Relaxed structures from a DFT study of these cases:
- methoxo(methyl)bis(methylcyclopentadienyl)hafnium adsorbed on a full inhibitor layer of acetylacetone (enol) (bound by Hacac → C5H7O2* + ½ H2; 2.7 per nm²) on bare W(110)
- the reaction Hf(MeCp)2Me(OMe) → C14H19HfO* + H* (by C-H scission; Hf(MeCp)2Me(OMe) = methoxo(methyl)bis(methylcyclopentadienyl)hafnium) at a full inhibitor layer of acetylacetone (enol) (bound by Hacac → C5H7O2* + ½ H2; 2.7 per nm²) on bare W(110)
- the reaction Hf(MeCp)2Me(OMe) → Hf(MeCp)2(OMe)* + Me* (Hf(MeCp)2Me(OMe) = methoxo(methyl)bis(methylcyclopentadienyl)hafnium) at a full inhibitor layer of acetylacetone (enol) (bound by Hacac → C5H7O2* + ½ H2; 2.7 per nm²) on bare W(110)
- the reaction [C5H7O2]* + Hf(MeCp)2Me(OMe) → Me* + [C5H7O2]Hf(MeCp)2(OMe)* (Hf(MeCp)2Me(OMe) = methoxo(methyl)bis(methylcyclopentadienyl)hafnium) at a full inhibitor layer of acetylacetone (enol) (bound by Hacac → C5H7O2* + ½ H2; 2.7 per nm²) on bare W(110)
- methoxo(methyl)bis(methylcyclopentadienyl)hafnium adsorbed on a full inhibitor layer of acetylacetone (enol) (bound by Hacac → C5H7O2* + ½ H2; 2.7 per nm²), less one molecule per cell, on bare W(110)
- the reaction Hf(MeCp)2Me(OMe) → Hf(MeCp)2(OMe)* + Me* (Hf(MeCp)2Me(OMe) = methoxo(methyl)bis(methylcyclopentadienyl)hafnium) at a full inhibitor layer of acetylacetone (enol) (bound by Hacac → C5H7O2* + ½ H2; 2.7 per nm²), less one molecule per cell, on bare W(110)

They can include metastable forms and reference structures, such as a clean host or a free molecule. Learned potentials proposed many of the starting structures, and made any amorphous part.

A slab (C20H28O8W84), relaxed in r2SCAN+rVV10 with the first 42 atoms held:
140
Lattice="12.9382 0 0 -5.9863 11.47 0 0 0 25" pbc="T T F"
W 3.862 0.273 6
W 11.586 0.819 6
W 6.373 1.365 6
W 1.159 1.912 6
W 8.883 2.458 6
W 3.669 3.004 6
W -1.545 3.55 6
W 6.179 4.096 6
W 0.965 4.643 6
W 8.69 5.189 6
W 3.476 5.735 6
W -1.738 6.281 6
W 5.986 6.827 6
W 0.772 7.374 6
W 8.497 7.92 6
W 3.283 8.466 6
W -1.931 9.012 6
W 5.793 9.558 6
W 0.579 10.104 6
W -4.635 10.651 6
W 3.09 11.197 6
W 0 0 8.235
W 7.724 0.546 8.235
W 2.51 1.092 8.235
W 10.235 1.639 8.235
W 5.021 2.185 8.235
W -0.193 2.731 8.235
W 7.531 3.277 8.235
W 2.317 3.823 8.235
W 10.042 4.37 8.235
W 4.828 4.916 8.235
W -0.386 5.462 8.235
W 7.338 6.008 8.235
W 2.124 6.554 8.235
W -3.09 7.101 8.235
W 4.635 7.647 8.235
W -0.579 8.193 8.235
W 7.145 8.739 8.235
W 1.931 9.285 8.235
W -3.283 9.832 8.235
W 4.441 10.378 8.235
W -0.772 10.924 8.235
W 0.758 7.383 10.428
W -1.925 8.996 10.447
W 5.782 9.575 10.433
W 3.84 0.279 10.462
W 11.601 0.818 10.464
W 6.365 1.342 10.521
W 1.149 1.893 10.49
W 8.881 2.447 10.483
W 3.658 3.012 10.458
W -1.539 3.525 10.488
W 6.163 4.066 10.495
W 0.945 4.644 10.459
W 8.676 5.179 10.463
W 3.474 5.715 10.51
W -1.753 6.248 10.474
W 5.981 6.81 10.461
W 8.515 7.915 10.487
W 3.268 8.442 10.462
W 0.599 10.118 10.493
W -4.639 10.633 10.512
W 3.104 11.185 10.457
W 4.451 10.376 12.541
W 2.488 1.079 12.596
W 7.563 3.266 12.61
W -0.369 5.514 12.594
W 7.348 5.964 12.611
W 4.664 7.66 12.647
W -0.575 8.155 12.566
W 7.019 8.659 12.632
W 7.859 0.533 12.724
W 10.256 1.598 12.667
W -0.184 2.717 12.709
W 2.238 3.805 12.693
W 4.89 4.967 12.724
W 2.045 6.57 12.669
W -3.09 7.083 12.673
W 1.901 9.285 12.686
W -3.184 9.787 12.737
W -0.843 10.882 12.656
W 4.948 2.104 12.808
W 9.996 4.341 12.764
W 6.924 11.423 12.869
O 4.058 3.724 14.136
O -0.885 4.165 14.098
O -3.928 11.162 14.123
O 7.418 1.905 14.231
O 4.4 6.401 14.283
O -3.608 8.429 14.294
O 1.445 10.651 14.306
C 7.952 8.349 14.633
C 6.077 1.887 14.711
C 2.775 3.889 14.75
C -2.2 4.241 14.743
C 2.281 5.262 14.68
C 3.025 6.526 14.664
C 7.235 9.624 14.697
C 0.069 10.698 14.666
C 5.462 0.553 14.777
C 10.188 2.848 14.773
C -5.192 11.01 14.849
H 9.142 2.833 15.084
H 1.337 5.339 15.216
H 6.303 9.508 15.247
H 8.012 6.306 15.322
H -0.038 8.662 15.342
H 4.547 0.536 15.364
H 3.267 8.44 15.606
H 9.199 0.605 15.741
C 10.935 1.933 15.689
H 6.233 3.79 15.699
H -1.794 6.088 15.743
C 7.655 7.289 15.657
C -0.303 9.666 15.695
H 2.844 2.036 15.784
H 6.58 7.219 15.826
C 2.882 7.444 15.845
C 6 2.749 15.942
H -1.377 9.681 15.881
C 2.514 3.061 15.954
C -2.157 5.082 15.975
H 4.786 11.29 15.969
O -0.899 2.202 16.135
H 1.439 3.048 16.144
H 1.833 7.54 16.123
C 10.185 0.714 16.189
C -5.05 11.457 16.27
H 1.138 1.043 16.365
H 5.015 2.712 16.397
H 9.774 5.171 16.385
H 8.156 7.52 16.606
H 0.23 9.85 16.637
H 6.732 2.386 16.675
H -1.511 4.624 16.732
H 3.435 7.047 16.706
H -4.248 10.873 16.742
H 3.02 3.46 16.842
H 6.963 11.262 16.81
H 10.101 0.792 17.277

A slab (C29H41HfO7W84), relaxed in r2SCAN+rVV10 with the first 42 atoms held:
162
Lattice="12.9382 0 0 -5.9863 11.47 0 0 0 27.5" pbc="T T F"
W 3.862 0.273 6
W 11.586 0.819 6
W 6.373 1.365 6
W 1.159 1.912 6
W 8.883 2.458 6
W 3.669 3.004 6
W -1.545 3.55 6
W 6.179 4.096 6
W 0.965 4.643 6
W 8.69 5.189 6
W 3.476 5.735 6
W -1.738 6.281 6
W 5.986 6.827 6
W 0.772 7.374 6
W 8.497 7.92 6
W 3.283 8.466 6
W -1.931 9.012 6
W 5.793 9.558 6
W 0.579 10.104 6
W -4.635 10.651 6
W 3.09 11.197 6
W 0 0 8.235
W 7.724 0.546 8.235
W 2.51 1.092 8.235
W 10.235 1.639 8.235
W 5.021 2.185 8.235
W -0.193 2.731 8.235
W 7.531 3.277 8.235
W 2.317 3.823 8.235
W 10.042 4.37 8.235
W 4.828 4.916 8.235
W -0.386 5.462 8.235
W 7.338 6.008 8.235
W 2.124 6.554 8.235
W -3.09 7.101 8.235
W 4.635 7.647 8.235
W -0.579 8.193 8.235
W 7.145 8.739 8.235
W 1.931 9.285 8.235
W -3.283 9.832 8.235
W 4.441 10.378 8.235
W -0.772 10.924 8.235
W 8.663 5.203 10.441
W 3.103 11.198 10.443
W 3.841 0.281 10.454
W 11.594 0.828 10.453
W 6.369 1.354 10.507
W 1.147 1.884 10.492
W 8.861 2.464 10.459
W 3.669 3.008 10.466
W -1.538 3.539 10.5
W 6.16 4.073 10.487
W 0.967 4.653 10.481
W 3.487 5.737 10.47
W -1.756 6.265 10.469
W 5.984 6.816 10.474
W 0.766 7.364 10.459
W 8.507 7.933 10.502
W 3.269 8.435 10.467
W -1.921 8.992 10.451
W 5.781 9.555 10.452
W 0.604 10.11 10.473
W -4.641 10.631 10.528
W 4.435 10.328 12.526
W 2.57 1.108 12.63
W 7.546 3.289 12.62
W 2.302 3.797 12.588
W 7.324 5.98 12.584
W -0.571 8.139 12.579
W 1.898 9.282 12.617
W -0.808 10.856 12.622
W 7.857 0.522 12.719
W 10.203 1.622 12.669
W -0.141 2.802 12.716
W 9.971 4.379 12.657
W 4.833 4.903 12.749
W -0.379 5.467 12.654
W -3.121 7.107 12.681
W 4.635 7.615 12.72
W 7.052 8.722 12.717
W -3.161 9.82 12.707
W 5.001 2.109 12.793
W 2.094 6.56 12.765
W 6.915 11.406 12.821
O 11.984 1.525 14.137
O 7.265 1.909 14.164
O -3.527 8.503 14.3
O 1.481 10.644 14.299
O -3.521 11.232 14.256
O -0.544 4.222 14.355
C 2.779 5.047 14.557
C 0.101 10.62 14.639
C 5.408 0.437 14.707
C 10.692 1.693 14.736
C 10.241 3.08 14.692
C -1.935 4.334 14.66
C 8.044 8.552 14.699
C -4.871 11.221 14.703
C 5.947 1.816 14.763
H 2.135 4.183 14.805
C 4.722 6.361 14.805
C 3.552 7.285 14.845
C 7.443 9.892 14.766
C 4.25 4.961 14.858
C 2.312 6.442 14.92
H 4.487 9.201 15.088
H 4.458 0.354 15.233
H 9.293 3.182 15.217
H 5.648 6.633 15.281
H 0.096 8.576 15.32
H 1.39 6.708 15.428
H 6.564 9.886 15.405
H 4.702 4.188 15.465
H 2.771 9.204 15.495
H -1.723 6.257 15.597
H 7.899 6.588 15.594
C 3.688 8.617 15.553
H 1.114 1.668 15.65
C -0.231 9.568 15.662
H 4.719 11.262 15.695
C -2.146 5.271 15.819
H -1.308 9.529 15.831
C 0.978 0.62 15.918
C 10.376 0.813 15.898
C 7.806 7.643 15.87
H 9.294 0.787 16.037
H 9.728 5.395 16.017
C 6.052 2.432 16.128
H 6.434 3.455 16.062
H 6.818 7.809 16.297
H 0 0.513 16.38
H 2.982 2.557 16.386
H 0.627 3.843 16.476
H 5.093 2.436 16.641
H 3.949 8.485 16.608
H 0.276 9.782 16.613
H 1.741 0.34 16.655
H 6.754 1.851 16.74
H -1.67 4.872 16.724
H 8.546 7.858 16.652
H 10.844 1.161 16.828
Hf 3.147 5.62 17.033
C 2.645 3.19 17.195
C 1.398 3.874 17.238
H 5.976 5.197 17.505
H 5.532 6.891 17.71
C 5.202 5.864 17.899
O 2.508 7.222 17.858
H -0.2 6.08 18.151
C 3.359 3.515 18.363
H 2.525 9.194 18.404
C 1.329 4.595 18.456
H 4.352 3.184 18.624
H 0.979 8.354 18.627
C 2.066 8.24 18.692
C 0.185 5.425 18.935
H 5.188 5.739 18.986
C 2.55 4.388 19.133
H -0.641 4.787 19.262
H 2.329 8.035 19.737
H 0.482 6.046 19.78
H 2.828 4.846 20.072

A slab (C29H41HfO7W84), relaxed in r2SCAN+rVV10 with the first 42 atoms held:
162
Lattice="12.9382 0 0 -5.9863 11.47 0 0 0 27.5" pbc="T T F"
W 3.862 0.273 6
W 11.586 0.819 6
W 6.373 1.365 6
W 1.159 1.912 6
W 8.883 2.458 6
W 3.669 3.004 6
W -1.545 3.55 6
W 6.179 4.096 6
W 0.965 4.643 6
W 8.69 5.189 6
W 3.476 5.735 6
W -1.738 6.281 6
W 5.986 6.827 6
W 0.772 7.374 6
W 8.497 7.92 6
W 3.283 8.466 6
W -1.931 9.012 6
W 5.793 9.558 6
W 0.579 10.104 6
W -4.635 10.651 6
W 3.09 11.197 6
W 0 0 8.235
W 7.724 0.546 8.235
W 2.51 1.092 8.235
W 10.235 1.639 8.235
W 5.021 2.185 8.235
W -0.193 2.731 8.235
W 7.531 3.277 8.235
W 2.317 3.823 8.235
W 10.042 4.37 8.235
W 4.828 4.916 8.235
W -0.386 5.462 8.235
W 7.338 6.008 8.235
W 2.124 6.554 8.235
W -3.09 7.101 8.235
W 4.635 7.647 8.235
W -0.579 8.193 8.235
W 7.145 8.739 8.235
W 1.931 9.285 8.235
W -3.283 9.832 8.235
W 4.441 10.378 8.235
W -0.772 10.924 8.235
W 8.663 5.203 10.441
W 3.103 11.198 10.442
W 3.841 0.281 10.454
W 11.594 0.828 10.453
W 6.369 1.354 10.507
W 1.148 1.885 10.492
W 8.861 2.464 10.459
W 3.669 3.007 10.466
W -1.538 3.539 10.5
W 6.16 4.073 10.487
W 0.967 4.653 10.481
W 3.487 5.737 10.47
W -1.756 6.265 10.469
W 5.984 6.817 10.474
W 0.766 7.364 10.459
W 8.506 7.933 10.502
W 3.269 8.435 10.467
W -1.921 8.992 10.451
W 5.781 9.555 10.452
W 0.604 10.11 10.473
W -4.641 10.632 10.528
W 4.434 10.328 12.526
W 2.57 1.108 12.63
W 7.546 3.291 12.619
W 2.301 3.798 12.589
W 7.324 5.981 12.584
W -0.571 8.139 12.579
W 1.898 9.283 12.619
W -0.808 10.856 12.622
W 7.856 0.521 12.719
W 10.203 1.622 12.668
W -0.141 2.802 12.716
W 9.97 4.379 12.657
W 4.834 4.903 12.747
W -0.379 5.468 12.654
W -3.121 7.108 12.681
W 4.634 7.614 12.721
W 7.052 8.722 12.717
W -3.161 9.82 12.707
W 5.002 2.108 12.794
W 2.093 6.559 12.765
W 6.915 11.406 12.821
O 11.983 1.525 14.136
O 7.262 1.909 14.161
O -3.528 8.503 14.3
O 1.482 10.642 14.302
O -3.52 11.232 14.257
O -0.546 4.222 14.354
C 2.769 5.049 14.559
C 0.102 10.617 14.639
C 5.409 0.433 14.707
C 10.69 1.693 14.736
C 10.239 3.079 14.694
C -1.937 4.334 14.661
C 8.044 8.552 14.698
C -4.871 11.221 14.703
C 5.946 1.813 14.764
H 2.122 4.189 14.809
C 4.719 6.355 14.807
C 3.553 7.284 14.848
C 7.443 9.893 14.766
C 4.241 4.957 14.855
C 2.309 6.447 14.921
H 4.515 9.182 15.11
H 4.458 0.35 15.233
H 9.292 3.181 15.219
H 5.646 6.622 15.283
H 0.097 8.574 15.32
H 1.39 6.717 15.431
H 6.564 9.888 15.406
H 4.69 4.182 15.463
H 2.79 9.217 15.478
H 1.118 1.668 15.649
H -1.726 6.257 15.595
H 7.897 6.588 15.591
C 3.695 8.614 15.558
C -0.233 9.564 15.66
H 4.711 11.257 15.687
C -2.148 5.272 15.818
H -1.311 9.523 15.825
C 0.978 0.621 15.917
C 10.373 0.809 15.894
C 7.803 7.642 15.869
H 9.291 0.786 16.034
H 9.726 5.395 16.017
C 6.053 2.431 16.128
H 6.43 3.456 16.061
H 6.814 7.808 16.293
H -0.001 0.517 16.377
H 2.989 2.552 16.386
H 0.626 3.825 16.484
H 5.096 2.429 16.645
H 3.929 8.479 16.619
H 0.271 9.779 16.614
H 1.738 0.339 16.656
H 6.761 1.852 16.737
H -1.672 4.875 16.724
H 8.54 7.857 16.653
H 10.843 1.152 16.825
Hf 3.14 5.615 17.033
C 2.651 3.183 17.196
C 1.399 3.861 17.243
H 5.97 5.206 17.508
H 5.519 6.899 17.704
C 5.193 5.871 17.897
O 2.492 7.213 17.86
H -0.206 6.059 18.165
C 3.366 3.512 18.363
C 1.33 4.58 18.461
H 2.533 9.168 18.461
H 4.362 3.187 18.62
H 0.963 8.356 18.613
C 2.046 8.217 18.709
C 0.181 5.401 18.945
H 5.179 5.752 18.986
C 2.555 4.38 19.135
H -0.641 4.756 19.266
H 0.473 6.018 19.795
H 2.272 7.978 19.755
H 2.832 4.839 20.074

A slab (C29H41HfO7W84), relaxed in r2SCAN+rVV10 with the first 42 atoms held:
162
Lattice="12.9382 0 0 -5.9863 11.47 0 0 0 27.5" pbc="T T F"
W 3.862 0.273 6
W 11.586 0.819 6
W 6.373 1.365 6
W 1.159 1.912 6
W 8.883 2.458 6
W 3.669 3.004 6
W -1.545 3.55 6
W 6.179 4.096 6
W 0.965 4.643 6
W 8.69 5.189 6
W 3.476 5.735 6
W -1.738 6.281 6
W 5.986 6.827 6
W 0.772 7.374 6
W 8.497 7.92 6
W 3.283 8.466 6
W -1.931 9.012 6
W 5.793 9.558 6
W 0.579 10.104 6
W -4.635 10.651 6
W 3.09 11.197 6
W 0 0 8.235
W 7.724 0.546 8.235
W 2.51 1.092 8.235
W 10.235 1.639 8.235
W 5.021 2.185 8.235
W -0.193 2.731 8.235
W 7.531 3.277 8.235
W 2.317 3.823 8.235
W 10.042 4.37 8.235
W 4.828 4.916 8.235
W -0.386 5.462 8.235
W 7.338 6.008 8.235
W 2.124 6.554 8.235
W -3.09 7.101 8.235
W 4.635 7.647 8.235
W -0.579 8.193 8.235
W 7.145 8.739 8.235
W 1.931 9.285 8.235
W -3.283 9.832 8.235
W 4.441 10.378 8.235
W -0.772 10.924 8.235
W 3.646 3 10.436
W 8.666 5.2 10.448
W 3.841 0.283 10.46
W 11.594 0.832 10.455
W 6.376 1.352 10.501
W 1.14 1.885 10.481
W 8.861 2.468 10.467
W -1.539 3.541 10.503
W 6.164 4.093 10.468
W 0.964 4.645 10.476
W 3.475 5.743 10.47
W -1.759 6.262 10.476
W 5.989 6.829 10.473
W 0.777 7.362 10.472
W 8.499 7.924 10.521
W 3.272 8.446 10.468
W -1.914 8.992 10.453
W 5.782 9.569 10.453
W 0.602 10.109 10.483
W -4.636 10.63 10.518
W 3.105 11.193 10.453
W 2.539 1.099 12.642
W 10.216 1.591 12.639
W 2.362 3.801 12.573
W 4.808 4.899 12.623
W -0.361 5.458 12.646
W 4.675 7.643 12.633
W -0.568 8.133 12.572
W 4.445 10.305 12.557
W 7.854 0.522 12.7
W 5.005 2.179 12.692
W -0.121 2.796 12.718
W 7.541 3.267 12.656
W 9.965 4.377 12.663
W 7.293 5.987 12.651
W -3.139 7.103 12.696
W 1.913 9.252 12.667
W -3.137 9.824 12.691
W -0.784 10.868 12.657
W 2.109 6.527 12.757
W 7.075 8.77 12.757
W 6.948 11.433 12.799
O 12.063 1.506 14.169
O 7.542 1.944 14.265
O -0.614 4.211 14.338
O -3.518 8.539 14.301
O 1.329 10.704 14.283
O -3.365 11.251 14.28
C 5.46 6.122 14.365
C 5.421 0.776 14.565
C 6.173 2.045 14.624
C 10.755 1.63 14.714
C 10.248 2.986 14.714
C -2.006 4.275 14.666
H 5.013 7.117 14.663
C 8.056 8.649 14.716
C 7.495 10.032 14.716
C -0.041 10.858 14.683
C -4.721 11.321 14.675
H 6.478 6.129 14.81
H 4.873 5.363 14.936
O 2.105 6.584 14.996
H 4.49 0.839 15.125
H 0.355 7.682 15.121
H 9.286 3.032 15.215
H 0.17 5.907 15.363
H 6.637 10.078 15.384
C 0.811 6.771 15.514
H 4.676 11.109 15.471
H 1.442 1.762 15.638
H -2.011 6.229 15.598
H 3.298 3.689 15.724
C 10.397 0.653 15.785
H 6.421 3.845 15.782
C -2.265 5.191 15.835
H 8.168 6.822 15.825
H 4.708 8.739 15.831
C 1.16 0.737 15.889
H 9.317 0.672 15.939
C 6.079 2.813 15.909
C 7.841 7.854 15.97
H -0.141 9.131 15.978
C -0.425 10.179 15.962
H 9.613 5.159 16.09
H -1.51 10.23 16.075
H 2.201 9.462 16.211
H 0.154 0.747 16.302
H 5.059 2.809 16.276
H 6.791 7.852 16.259
H 0.809 4.132 16.473
H 1.85 0.364 16.656
H 10.894 0.87 16.741
H 6.714 2.331 16.665
C 3.005 4.054 16.703
H -1.693 4.869 16.718
H 0.84 6.929 16.667
C 4.155 8.573 16.747
H 8.427 8.287 16.792
H 0.043 10.678 16.821
C 2.812 8.955 16.947
Hf 2.813 6.502 16.969
C 1.679 4.307 17.094
C 3.861 4.444 17.768
H 4.937 4.366 17.789
C 4.61 7.92 17.919
H 5.597 7.512 18.084
C 2.41 8.542 18.26
H 0.258 8.752 18.335
C 1.68 4.873 18.408
H -0.333 5.591 18.676
C 3.04 4.908 18.827
C 3.548 7.933 18.854
C 1.136 8.88 18.969
C 0.48 5.149 19.255
H 1.148 9.924 19.297
H 0.099 4.221 19.694
H 3.386 5.244 19.792
H 3.581 7.537 19.857
H 1.008 8.257 19.855
H 0.72 5.827 20.074

A slab (C29H41HfO7W84, net moment 0.9 μB), relaxed in r2SCAN+rVV10 with the first 42 atoms held:
162
Lattice="12.9382 0 0 -5.9863 11.47 0 0 0 27.5" pbc="T T F"
W 3.862 0.273 6
W 11.586 0.819 6
W 6.373 1.365 6
W 1.159 1.912 6
W 8.883 2.458 6
W 3.669 3.004 6
W -1.545 3.55 6
W 6.179 4.096 6
W 0.965 4.643 6
W 8.69 5.189 6
W 3.476 5.735 6
W -1.738 6.281 6
W 5.986 6.827 6
W 0.772 7.374 6
W 8.497 7.92 6
W 3.283 8.466 6
W -1.931 9.012 6
W 5.793 9.558 6
W 0.579 10.104 6
W -4.635 10.651 6
W 3.09 11.197 6
W 0 0 8.235
W 7.724 0.546 8.235
W 2.51 1.092 8.235
W 10.235 1.639 8.235
W 5.021 2.185 8.235
W -0.193 2.731 8.235
W 7.531 3.277 8.235
W 2.317 3.823 8.235
W 10.042 4.37 8.235
W 4.828 4.916 8.235
W -0.386 5.462 8.235
W 7.338 6.008 8.235
W 2.124 6.554 8.235
W -3.09 7.101 8.235
W 4.635 7.647 8.235
W -0.579 8.193 8.235
W 7.145 8.739 8.235
W 1.931 9.285 8.235
W -3.283 9.832 8.235
W 4.441 10.378 8.235
W -0.772 10.924 8.235
W 3.644 3.001 10.437
W 8.67 5.198 10.442
W 3.841 0.283 10.461
W 11.594 0.831 10.453
W 6.376 1.351 10.501
W 1.14 1.886 10.481
W 8.862 2.466 10.466
W -1.538 3.539 10.503
W 6.165 4.095 10.468
W 0.966 4.648 10.479
W 3.476 5.744 10.47
W -1.758 6.262 10.474
W 5.988 6.83 10.474
W 0.779 7.362 10.473
W 8.499 7.922 10.521
W 3.271 8.443 10.472
W -1.915 8.993 10.454
W 5.781 9.568 10.453
W 0.601 10.11 10.483
W -4.636 10.63 10.519
W 3.106 11.192 10.454
W 2.537 1.101 12.642
W 10.216 1.589 12.641
W 2.362 3.805 12.575
W 4.811 4.896 12.619
W -0.364 5.459 12.641
W 4.672 7.641 12.639
W -0.571 8.132 12.569
W 4.444 10.304 12.558
W 7.851 0.524 12.698
W 5.002 2.18 12.689
W -0.121 2.795 12.719
W 7.542 3.265 12.653
W 9.961 4.375 12.661
W 7.295 5.988 12.651
W -3.141 7.103 12.695
W 1.909 9.251 12.667
W -3.139 9.825 12.691
W -0.785 10.869 12.661
W 2.101 6.532 12.782
W 7.073 8.773 12.758
W 6.947 11.433 12.798
O 12.056 1.506 14.165
O 7.533 1.946 14.264
O -0.633 4.215 14.328
C 5.538 6.108 14.335
O -3.526 8.541 14.298
O 1.31 10.711 14.272
O -3.369 11.253 14.279
C 5.408 0.786 14.564
C 6.164 2.052 14.625
C 10.751 1.629 14.717
C 10.239 2.981 14.716
C -2.024 4.274 14.665
H 6.582 6.11 14.736
H 5.101 7.084 14.686
C 8.049 8.654 14.718
C 7.49 10.037 14.716
C -0.055 10.869 14.69
C -4.724 11.324 14.676
H 4.994 5.334 14.92
O 2.024 6.613 14.998
H 4.478 0.851 15.126
H 0.252 7.682 15.084
H 9.276 3.022 15.215
H 0.104 5.919 15.385
H 6.631 10.083 15.383
C 0.729 6.796 15.515
H 4.681 11.107 15.475
H 1.442 1.767 15.639
H -2.052 6.23 15.597
H 3.267 3.754 15.716
C 10.398 0.65 15.787
H 6.456 3.837 15.792
C -2.289 5.188 15.834
H 8.173 6.836 15.842
H 4.674 8.718 15.813
C 1.157 0.742 15.889
H 9.318 0.666 15.941
C 6.07 2.82 15.909
C 7.837 7.866 15.978
H -0.116 9.158 16.004
C -0.424 10.198 15.977
H 9.591 5.14 16.092
H -1.509 10.231 16.092
H 2.19 9.514 16.225
H 0.151 0.755 16.3
H 5.042 2.858 16.252
H 6.786 7.857 16.263
H 0.773 4.141 16.502
H 0.747 6.997 16.649
H 1.845 0.368 16.658
H 10.892 0.869 16.743
H 6.668 2.313 16.68
C 2.977 4.1 16.702
H -1.71 4.875 16.716
C 4.13 8.577 16.738
H 8.416 8.311 16.798
H 0.036 10.716 16.829
Hf 2.734 6.547 17.002
C 2.798 8.997 16.955
C 1.648 4.325 17.113
H 4.912 4.437 17.767
C 3.835 4.49 17.761
C 4.587 7.934 17.912
H 5.562 7.497 18.066
C 2.411 8.619 18.281
C 1.656 4.866 18.435
H 0.265 8.856 18.384
H -0.365 5.547 18.722
C 3.019 4.929 18.834
C 3.54 7.986 18.864
C 1.152 8.983 19.003
C 0.462 5.124 19.295
H 1.18 10.032 19.317
H 0.103 4.193 19.746
H 3.371 5.265 19.798
H 3.578 7.597 19.87
H 1.03 8.374 19.899
H 0.698 5.814 20.106
